Relaxed structures from a DFT study of atomic Cl adsorbed on Ni/Si-terminated NiSi(111) precovered with 1.9 acac per nm²

They can include metastable forms and reference structures, such as a clean host or a free molecule. Learned potentials proposed many of the starting structures, and made any amorphous part.

A slab (C15ClH21Ni56O6Si64), relaxed in rev-vdW-DF2 with the first 68 atoms held:
163
Lattice="12.7812 0 0 -2.3901 12.0786 0 0 0 25" pbc="T T F"
Si 12.391 1.375 6
Si 5.402 4.395 6
Si 11.195 7.415 6
Si 4.207 10.434 6
Ni 7.761 0.351 6.214
Ni 0.773 3.371 6.214
Ni 6.566 6.391 6.214
Ni -0.422 9.41 6.214
Si 2.795 2.331 6.349
Si 8.588 5.351 6.349
Si 1.6 8.37 6.349
Si 7.393 11.39 6.349
Si 8.068 2.721 6.425
Si 1.08 5.741 6.425
Si 6.873 8.76 6.425
Si -0.115 11.78 6.425
Ni 10.09 1.681 6.56
Ni 3.102 4.701 6.56
Ni 8.895 7.721 6.56
Ni 1.907 10.74 6.56
Si 5.46 0.657 6.774
Si 11.253 3.677 6.774
Si 4.265 6.697 6.774
Si 10.058 9.716 6.774
Ni 4.741 2.824 7.511
Ni 10.534 5.844 7.511
Ni 3.546 8.863 7.511
Ni 9.339 11.883 7.511
Ni 1.213 1.257 7.78
Ni 7.007 4.277 7.78
Ni 0.018 7.296 7.78
Ni 5.811 10.316 7.78
Si 7.483 0.404 8.517
Si 0.494 3.424 8.517
Si 6.288 6.443 8.517
Si -0.701 9.463 8.517
Ni 8.646 2.4 8.731
Ni 1.658 5.42 8.731
Ni 7.451 8.439 8.731
Ni 0.463 11.459 8.731
Si 10.668 1.36 8.866
Si 3.16 1.75 8.942
Si 3.68 4.379 8.866
Si 8.953 4.77 8.942
Si 9.473 7.399 8.866
Si 1.965 7.789 8.942
Si 2.485 10.419 8.866
Si 7.758 10.809 8.942
Ni 5.182 0.71 9.077
Ni 10.975 3.73 9.077
Ni 3.987 6.749 9.077
Ni 9.78 9.769 9.077
Si 6.345 2.706 9.291
Si -0.643 5.725 9.291
Si 5.15 8.745 9.291
Si -1.838 11.765 9.291
Ni -0.167 1.853 10.028
Ni 5.627 4.873 10.028
Ni -1.362 7.892 10.028
Ni 4.432 10.912 10.028
Ni 9.087 0.286 10.296
Ni 2.099 3.305 10.296
Ni 7.892 6.325 10.296
Ni 0.903 9.345 10.296
Si 8.368 2.453 11.033
Si 1.38 5.472 11.033
Si 7.173 8.492 11.033
Si 0.185 11.512 11.033
Ni 8.322 10.506 11.248
Ni 3.749 1.448 11.253
Ni 9.519 4.473 11.277
Ni 2.55 7.49 11.261
Si 5.761 0.374 11.407
Si 11.547 3.382 11.415
Si 4.053 3.792 11.424
Si 4.558 6.414 11.412
Si 9.837 6.84 11.381
Si 10.341 9.454 11.386
Si 2.858 9.828 11.429
Si 11.047 0.768 11.471
Ni -0.927 5.73 11.535
Ni 6.072 2.71 11.556
Ni 4.874 8.76 11.568
Ni -2.101 11.792 11.566
Si 1.461 1.711 11.729
Si 7.214 4.752 11.827
Si 0.273 7.722 11.818
Si 6.044 10.789 11.828
Ni 0.718 3.883 12.55
Ni -0.523 9.916 12.568
Ni 7.647 0.927 12.681
Ni 6.434 6.972 12.683
Ni 9.959 2.352 12.823
Ni 2.949 5.316 12.811
Ni 8.761 8.397 12.808
Ni 1.734 11.358 12.786
Ni 10.33 6.403 13.531
Si 3.406 1.335 13.628
Ni 4.588 3.414 13.622
Si 9.16 4.372 13.636
Si 8.055 10.447 13.633
Ni 11.657 0.398 13.679
Si 2.251 7.382 13.659
Ni 3.346 9.458 13.653
Ni 1.079 1.682 13.885
Si -0.544 5.283 13.894
Si 10.711 8.705 13.927
Si 11.89 2.793 14.017
Si 4.806 5.767 13.992
Ni -0.073 7.553 14.022
Si -1.368 11.542 13.996
Si 3.625 11.788 13.957
Si 6.674 2.522 14.085
Ni 6.88 4.767 14.084
Si 5.462 8.575 14.08
Ni 5.713 10.809 14.066
Si 9.451 0.657 14.211
Si 2.378 3.566 14.197
Si 8.206 6.722 14.204
Si 1.109 9.644 14.207
O 6.735 1.843 15.637
O 5.587 7.901 15.63
C 6.235 0.495 15.738
O 0.476 10.185 15.68
C -0.896 10.614 15.714
C 5.073 6.562 15.773
C 10.906 9.378 15.769
O 9.307 0.789 15.903
O 8.142 6.844 15.906
O -0.407 7.541 16.072
C 4.897 11.561 16.143
C 6.124 5.543 16.171
H 9.953 9.722 16.197
H 4.283 1.181 16.337
Cl 1.936 3.738 16.274
C 7.489 5.692 16.308
C 6.261 11.717 16.293
H 3.115 7.239 16.39
H 5.706 4.633 16.613
H 9.315 4.583 16.567
C -1.299 8.264 16.559
H 4.482 10.647 16.579
H 8.076 10.623 16.593
C 5.06 0.487 16.698
H 1.969 0.342 16.804
C 3.935 6.612 16.775
H 2.225 11.565 16.787
C -1.064 11.535 16.914
H 3.535 5.614 16.99
H -2.106 11.884 16.986
C 8.35 4.737 17.077
C 7.105 10.772 17.09
H 7.856 3.766 17.215
H 6.614 9.799 17.224
H 5.39 0.831 17.693
H 4.302 7.064 17.713
H 9.897 7.698 17.834
H -0.788 11.02 17.849
C 10.962 7.975 17.932
H 8.572 5.177 18.065
H 7.309 11.226 18.075
H -1.261 7.154 18.397
H 11 8.877 18.562

A slab (C15ClH21Ni56O6Si64), relaxed in rev-vdW-DF2 with the first 68 atoms held:
163
Lattice="12.7812 0 0 -2.3901 12.0786 0 0 0 25" pbc="T T F"
Si 12.391 1.375 6
Si 5.402 4.395 6
Si 11.195 7.415 6
Si 4.207 10.434 6
Ni 7.761 0.351 6.214
Ni 0.773 3.371 6.214
Ni 6.566 6.391 6.214
Ni -0.422 9.41 6.214
Si 2.795 2.331 6.349
Si 8.588 5.351 6.349
Si 1.6 8.37 6.349
Si 7.393 11.39 6.349
Si 8.068 2.721 6.425
Si 1.08 5.741 6.425
Si 6.873 8.76 6.425
Si -0.115 11.78 6.425
Ni 10.09 1.681 6.56
Ni 3.102 4.701 6.56
Ni 8.895 7.721 6.56
Ni 1.907 10.74 6.56
Si 5.46 0.657 6.774
Si 11.253 3.677 6.774
Si 4.265 6.697 6.774
Si 10.058 9.716 6.774
Ni 4.741 2.824 7.511
Ni 10.534 5.844 7.511
Ni 3.546 8.863 7.511
Ni 9.339 11.883 7.511
Ni 1.213 1.257 7.78
Ni 7.007 4.277 7.78
Ni 0.018 7.296 7.78
Ni 5.811 10.316 7.78
Si 7.483 0.404 8.517
Si 0.494 3.424 8.517
Si 6.288 6.443 8.517
Si -0.701 9.463 8.517
Ni 8.646 2.4 8.731
Ni 1.658 5.42 8.731
Ni 7.451 8.439 8.731
Ni 0.463 11.459 8.731
Si 10.668 1.36 8.866
Si 3.16 1.75 8.942
Si 3.68 4.379 8.866
Si 8.953 4.77 8.942
Si 9.473 7.399 8.866
Si 1.965 7.789 8.942
Si 2.485 10.419 8.866
Si 7.758 10.809 8.942
Ni 5.182 0.71 9.077
Ni 10.975 3.73 9.077
Ni 3.987 6.749 9.077
Ni 9.78 9.769 9.077
Si 6.345 2.706 9.291
Si -0.643 5.725 9.291
Si 5.15 8.745 9.291
Si -1.838 11.765 9.291
Ni -0.167 1.853 10.028
Ni 5.627 4.873 10.028
Ni -1.362 7.892 10.028
Ni 4.432 10.912 10.028
Ni 9.087 0.286 10.296
Ni 2.099 3.305 10.296
Ni 7.892 6.325 10.296
Ni 0.903 9.345 10.296
Si 8.368 2.453 11.033
Si 1.38 5.472 11.033
Si 7.173 8.492 11.033
Si 0.185 11.512 11.033
Ni 3.744 1.456 11.268
Ni 9.52 4.472 11.26
Ni 2.551 7.488 11.262
Ni 8.329 10.514 11.266
Si 5.743 0.364 11.42
Si 11.029 0.804 11.385
Si 11.537 3.417 11.383
Si 4.056 3.793 11.41
Si 4.553 6.415 11.401
Si 10.354 9.419 11.414
Si 9.846 6.806 11.492
Ni 4.888 8.74 11.543
Si 2.875 9.813 11.461
Ni -2.124 11.768 11.535
Ni 6.072 2.717 11.561
Ni -0.911 5.758 11.579
Si 0.268 7.75 11.732
Si 1.465 1.681 11.819
Si 7.248 4.741 11.79
Si 6.021 10.784 11.817
Ni 0.666 3.876 12.568
Ni -0.471 9.917 12.558
Ni 7.619 0.931 12.678
Ni 6.426 6.949 12.665
Ni 9.959 2.377 12.805
Ni 2.931 5.311 12.774
Ni 8.743 8.39 12.812
Ni 1.764 11.326 12.825
Ni 11.527 0.385 13.54
Ni 4.522 3.362 13.607
Si 7.991 10.44 13.621
Si 3.426 1.304 13.661
Si 9.213 4.407 13.671
Ni 10.423 6.44 13.722
Si 2.233 7.346 13.653
Ni 3.492 9.383 13.686
Si 11.904 2.684 13.94
Ni -0.108 7.723 13.889
Si -1.738 11.327 13.894
Ni 1.112 1.516 14.027
Ni 6.858 4.722 13.975
Si -0.174 5.51 13.999
Si 4.773 5.679 13.997
Si 10.69 8.828 13.998
Si 3.624 11.759 14.007
Si 6.616 2.502 14.084
Ni 5.712 10.823 14.056
Si 9.386 0.711 14.192
Si 2.305 3.598 14.196
Si 8.182 6.667 14.198
Si 5.736 8.571 14.152
Si 1.236 9.578 14.2
O 6.727 1.845 15.635
O 1.687 4.143 15.669
C 0.324 4.591 15.713
O 4.527 6.048 15.651
O 6.36 8.127 15.668
C 6.271 0.488 15.784
C 12.106 3.369 15.78
O 9.327 0.925 15.884
C 7.376 7.138 15.912
O 0.778 1.518 16.081
H 11.157 3.729 16.207
C 4.983 11.627 16.229
Cl 0.73 9.735 16.265
H 4.261 1.04 16.377
C 5.497 5.425 16.399
C 6.798 5.835 16.409
C 6.326 11.879 16.39
H 4.502 3.541 16.547
H 8.861 8.599 16.526
C -0.099 2.257 16.574
H 4.62 10.712 16.705
H 8.182 10.854 16.695
C 5.125 0.487 16.78
H 0.881 6.377 16.788
C 0.196 5.524 16.908
C 8.38 7.691 16.919
H 7.481 5.234 17.015
H -0.83 5.915 16.986
H 2.408 11.547 17.018
H 9.17 6.949 17.112
C 4.976 4.287 17.208
C 7.229 11.03 17.221
H 6.762 10.071 17.471
H 5.452 0.987 17.708
H 5.767 3.801 17.792
H 0.459 5.003 17.845
H 11.115 1.797 17.922
H 4.187 4.662 17.881
H 7.88 7.929 17.872
C 12.198 2.002 17.967
H 7.469 11.573 18.151
H -0.055 1.151 18.413
H -0.455 2.901 18.588
